Relaxed surfaces of MgCa2Ir2 (P4/mbm)

Miller indices refer to the conventional cell with roughly a = 7.3 Å, c = 3.9 Å. A slab's termination, or an adsorbate's site, needn't be the most stable one. Unless it was free, the lattice is the bulk crystal's, which may come from another functional.

A (102) slab (16 Ca, 16 Ir and 8 Mg atoms), relaxed in RPBE with the first 16 atoms held:
40
Lattice="7.0618 0 0 0 14.8307 0 0 0 23.5393" pbc="T T F"
Ir 0.889 3.896 10.207
Ca 5.848 11.003 10.306
Ca 2.318 9.951 10.643
Ir 4.42 2.228 10.742
Mg 0 1.38 11.013
Ir 2.641 0.533 11.285
Ca 4.744 7.64 11.383
Ca 1.213 6.589 11.72
Ir 6.172 13.696 11.819
Mg 3.531 12.849 12.09
Ir 0.889 12.002 12.362
Ca 5.848 4.278 12.461
Ca 2.318 3.226 12.797
Ir 4.42 10.333 12.896
Mg 0 9.486 13.168
Ir 2.641 8.639 13.439
Mg 5.187 9.18 7.55
Ir 0.623 10.218 8.119
Ca 5.793 3.269 8.176
Mg 1.48 5.788 8.288
Ir 4.303 6.899 8.526
Ir 2.26 8.288 8.517
Ca 2.23 2.009 8.66
Ir 6.914 7.872 9.135
Ca 4.835 14.49 9.377
Ca 1.275 13.196 9.625
Ir 6.124 5.562 9.745
Mg 3.54 4.684 10.049
Ca 4.758 0.988 13.509
Ca 1.242 14.653 13.716
Ir 6.626 6.927 13.991
Mg 3.584 6.186 14.054
Ca 5.796 12.284 14.444
Ir 1.182 4.886 14.837
Ca 2.286 11.152 14.828
Ir 3.496 3.882 15.24
Ir 5.696 4.999 15.376
Ca 4.933 8.633 15.417
Mg 0.019 2.687 15.656
Ca 1.368 7.428 16.041

A (102) slab (16 Ca, 16 Ir and 8 Mg atoms), relaxed in RPBE with the first 24 atoms held:
40
Lattice="7.0618 0 0 0 14.8307 0 0 0 23.5393" pbc="T T F"
Mg 5.187 9.18 6.3
Ca 5.793 3.269 6.926
Ir 0.623 10.218 6.869
Mg 1.48 5.788 7.038
Ir 4.303 6.899 7.276
Ir 2.26 8.288 7.267
Ca 2.23 2.009 7.41
Ir 6.914 7.872 7.885
Ca 4.835 14.49 8.127
Ca 1.275 13.196 8.375
Ir 6.124 5.562 8.495
Mg 3.54 4.684 8.799
Ir 0.889 3.896 8.957
Ca 5.848 11.003 9.056
Ca 2.318 9.951 9.393
Ir 4.42 2.228 9.492
Mg 0 1.38 9.763
Ir 2.641 0.533 10.035
Ca 4.744 7.64 10.133
Ca 1.213 6.589 10.47
Ir 6.172 13.696 10.569
Mg 3.531 12.849 10.84
Ir 0.889 12.002 11.112
Ca 5.848 4.278 11.211
Ca 2.31 3.166 11.416
Ir 4.404 10.256 11.69
Mg 7.057 9.538 11.762
Ir 2.563 8.661 12.118
Ca 4.74 0.968 12.238
Ca 1.225 14.642 12.502
Mg 3.413 6.291 12.935
Ca 5.746 12.241 13.176
Ir 0.879 7.334 13.423
Ir 1.402 4.732 13.59
Ca 2.194 10.959 13.687
Ir 5.889 5.461 13.785
Ir 3.858 3.983 13.969
Ca 5.313 8.41 14.108
Mg 6.599 2.954 14.364
Ca 1.076 5.94 15.923

A (102) slab (16 Ca, 16 Ir and 8 Mg atoms), relaxed in RPBE with the first 24 atoms held:
40
Lattice="7.0618 0 0 0 14.8307 0 0 0 23.5393" pbc="T T F"
Ca 1.368 7.428 6.249
Mg 0.019 2.687 6.633
Ir 5.696 4.999 6.913
Ca 4.933 8.633 6.873
Ir 3.496 3.882 7.049
Ir 1.182 4.886 7.452
Ca 2.286 11.152 7.462
Ca 5.796 12.284 7.845
Mg 3.584 6.186 8.235
Ir 6.626 6.927 8.298
Ca 1.242 14.653 8.573
Ca 4.758 0.988 8.78
Ir 2.641 8.639 8.85
Mg 0 9.486 9.122
Ir 4.42 10.333 9.393
Ca 2.318 3.226 9.492
Ca 5.848 4.278 9.829
Ir 0.889 12.002 9.927
Mg 3.531 12.849 10.199
Ir 6.172 13.696 10.47
Ca 1.213 6.589 10.569
Ca 4.744 7.64 10.906
Ir 2.641 0.533 11.005
Mg 0 1.38 11.276
Ca 2.221 10.031 11.52
Ir 4.482 2.171 11.639
Ca 5.945 10.813 11.93
Ir 0.858 3.866 12.134
Mg 3.54 4.639 12.261
Ir 6.119 5.551 12.562
Ca 1.245 13.2 12.663
Ca 4.837 14.414 12.925
Ir 6.937 7.862 13.114
Ca 2.247 1.98 13.648
Ir 2.3 8.288 13.634
Ir 4.314 6.888 13.764
Mg 1.497 5.794 14.007
Ir 0.697 10.198 14.145
Ca 5.81 3.242 14.164
Mg 5.253 9.147 14.742

A (102) slab with N added as an adsorbate (16 Ca, 16 Ir, 8 Mg and 1 N atoms), relaxed in RPBE with the first 24 atoms held:
41
Lattice="7.0618 0 0 0 14.8307 0 0 0 23.5393" pbc="T T F"
Ca 1.368 7.428 6.249
Mg 0.019 2.687 6.633
Ir 5.696 4.999 6.913
Ca 4.933 8.633 6.873
Ir 3.496 3.882 7.049
Ir 1.182 4.886 7.452
Ca 2.286 11.152 7.462
Ca 5.796 12.284 7.845
Mg 3.584 6.186 8.235
Ir 6.626 6.927 8.298
Ca 1.242 14.653 8.573
Ca 4.758 0.988 8.78
Ir 2.641 8.639 8.85
Mg 0 9.486 9.122
Ir 4.42 10.333 9.393
Ca 2.318 3.226 9.492
Ca 5.848 4.278 9.829
Ir 0.889 12.002 9.927
Mg 3.531 12.849 10.199
Ir 6.172 13.696 10.47
Ca 1.213 6.589 10.569
Ca 4.744 7.64 10.906
Ir 2.641 0.533 11.005
Mg 0 1.38 11.276
Ir 4.481 2.143 11.666
Ca 2.138 9.765 11.807
Ca 5.795 10.938 11.861
Ir 0.793 4.064 12.181
Mg 3.497 4.761 12.383
Ir 5.983 5.695 12.72
Ca 1.266 13.238 12.663
Ca 5.019 14.252 13.064
Ir 6.444 8.175 13.422
Ir 3.939 7.408 13.508
Ca 2.264 2.013 13.561
Mg 1.327 6.234 13.907
N 6.68 12.148 14.002
Ca 5.848 3.217 14.114
Ir 0.129 10.432 14.282
Ir 2.012 8.768 14.42
Mg 4.649 9.507 14.992

A (102) slab with N added as an adsorbate (16 Ca, 16 Ir, 8 Mg and 1 N atoms), relaxed in RPBE with the first 24 atoms held:
41
Lattice="7.0618 0 0 0 14.8307 0 0 0 23.5393" pbc="T T F"
Mg 5.187 9.18 6.3
Ca 5.793 3.269 6.926
Ir 0.623 10.218 6.869
Mg 1.48 5.788 7.038
Ir 4.303 6.899 7.276
Ir 2.26 8.288 7.267
Ca 2.23 2.009 7.41
Ir 6.914 7.872 7.885
Ca 4.835 14.49 8.127
Ca 1.275 13.196 8.375
Ir 6.124 5.562 8.495
Mg 3.54 4.684 8.799
Ir 0.889 3.896 8.957
Ca 5.848 11.003 9.056
Ca 2.318 9.951 9.393
Ir 4.42 2.228 9.492
Mg 0 1.38 9.763
Ir 2.641 0.533 10.035
Ca 4.744 7.64 10.133
Ca 1.213 6.589 10.47
Ir 6.172 13.696 10.569
Mg 3.531 12.849 10.84
Ir 0.889 12.002 11.112
Ca 5.848 4.278 11.211
Ca 2.282 3.166 11.425
Ir 4.362 10.232 11.708
Mg 7.033 9.545 11.759
Ir 2.489 8.67 12.159
Ca 4.791 0.925 12.286
Ca 1.252 14.614 12.492
Mg 3.484 6.297 12.733
Ca 5.743 12.226 13.162
Ir 0.939 7.297 13.525
Ir 1.51 4.769 13.637
Ir 5.912 5.701 13.632
Ca 2.181 10.984 13.722
Ir 3.966 3.911 13.977
Ca 5.264 8.496 14.15
N 4.701 2.294 14.264
Mg 6.681 3.1 14.365
Ca 2.426 5.979 15.791

A (102) slab (16 Ca, 16 Ir and 8 Mg atoms), relaxed in RPBE with the first 24 atoms held:
40
Lattice="7.0618 0 0 0 14.8307 0 0 0 23.5393" pbc="T T F"
Ca 1.368 7.428 6.249
Mg 0.019 2.687 6.633
Ir 5.696 4.999 6.913
Ca 4.933 8.633 6.873
Ir 3.496 3.882 7.049
Ir 1.182 4.886 7.452
Ca 2.286 11.152 7.462
Ca 5.796 12.284 7.845
Mg 3.584 6.186 8.235
Ir 6.626 6.927 8.298
Ca 1.242 14.653 8.573
Ca 4.758 0.988 8.78
Ir 2.641 8.639 8.85
Mg 0 9.486 9.122
Ir 4.42 10.333 9.393
Ca 2.318 3.226 9.492
Ca 5.848 4.278 9.829
Ir 0.889 12.002 9.927
Mg 3.531 12.849 10.199
Ir 6.172 13.696 10.47
Ca 1.213 6.589 10.569
Ca 4.744 7.64 10.906
Ir 2.641 0.533 11.005
Mg 0 1.38 11.276
Ir 4.465 2.202 11.637
Ca 2.151 9.798 11.806
Ca 5.83 10.888 11.874
Ir 0.836 4.02 12.169
Mg 3.532 4.767 12.368
Ir 6.038 5.662 12.666
Ca 1.237 13.17 12.657
Ca 4.839 14.425 12.935
Ir 6.522 8.119 13.384
Ir 4.062 7.378 13.539
Ca 2.252 2.022 13.582
Mg 1.362 6.143 13.923
Ca 5.841 3.234 14.116
Ir 0.296 10.343 14.184
Ir 2.112 8.63 14.386
Mg 4.745 9.647 14.903
